Relaxed crystal structures

LiThF5 (P212121), relaxed in r2SCAN:
{"group": "P2_12_12_1", "cell": {"a": 5.156, "b": 5.531, "c": 12.062}, "sites": [["Th", "4a", 0.2783, 0.1732, 0.1601], ["Li", "4a", 0.1647, 0.1544, 0.4275], ["F", "4a", 0.1199, 0.8706, 0.0547], ["F", "4a", -0.0139, 0.8453, 0.4779], ["F", "4a", 0.0525, 0.5605, 0.2199], ["F", "4a", 0.1117, 0.0648, 0.8359], ["F", "4a", 0.1075, 0.6169, 0.844]]}

CaThF5 (P212121), relaxed in r2SCAN:
{"group": "P2_12_12_1", "cell": {"a": 5.595, "b": 6.389, "c": 11.879}, "sites": [["Th", "4a", 0.4262, 0.1753, 0.1582], ["Ca", "4a", 0.0021, 0.1496, 0.3908], ["F", "4a", 0.2445, 0.9058, 0.0422], ["F", "4a", -0.1663, 0.856, 0.4886], ["F", "4a", -0.0304, 0.674, 0.2981], ["F", "4a", 0.1968, 0.0577, 0.8123], ["F", "4a", 0.1473, 0.6511, 0.8434]]}

CaLaF5 (P212121), no spin, relaxed in r2SCAN:
{"group": "P2_12_12_1", "cell": {"a": 4.593, "b": 7.077, "c": 12.434}, "sites": [["La", "4a", 0.4351, 0.1483, 0.1541], ["Ca", "4a", 0.0146, 0.134, 0.401], ["F", "4a", 0.1855, 0.9052, 0.0437], ["F", "4a", -0.1413, 0.8569, 0.4708], ["F", "4a", 0.0658, 0.6543, 0.278], ["F", "4a", 0.0974, 0.0285, 0.8294], ["F", "4a", 0.1428, 0.6663, 0.8391]]}

CaUF5 (P212121), relaxed in r2SCAN:
{"group": "P2_12_12_1", "cell": {"a": 4.6, "b": 7.063, "c": 12.387}, "sites": [["U", "4a", 0.4376, 0.1492, 0.1546], ["Ca", "4a", 0.014, 0.1339, 0.4004], ["F", "4a", 0.1869, 0.9048, 0.0439], ["F", "4a", -0.14, 0.8563, 0.4709], ["F", "4a", 0.0679, 0.6549, 0.2791], ["F", "4a", 0.0966, 0.0282, 0.8294], ["F", "4a", 0.1437, 0.6665, 0.8378]]}

KThF5 (P212121), relaxed in r2SCAN:
{"group": "P2_12_12_1", "cell": {"a": 4.666, "b": 7.276, "c": 12.041}, "sites": [["Th", "4a", 0.4439, 0.1815, 0.1595], ["K", "4a", -0.0496, 0.1531, 0.4188], ["F", "4a", 0.1963, 0.9814, 0.063], ["F", "4a", -0.1973, 0.8385, 0.4901], ["F", "4a", 0.0639, 0.7101, 0.2917], ["F", "4a", 0.0656, -0.009, 0.8335], ["F", "4a", 0.138, 0.6326, 0.8316]]}
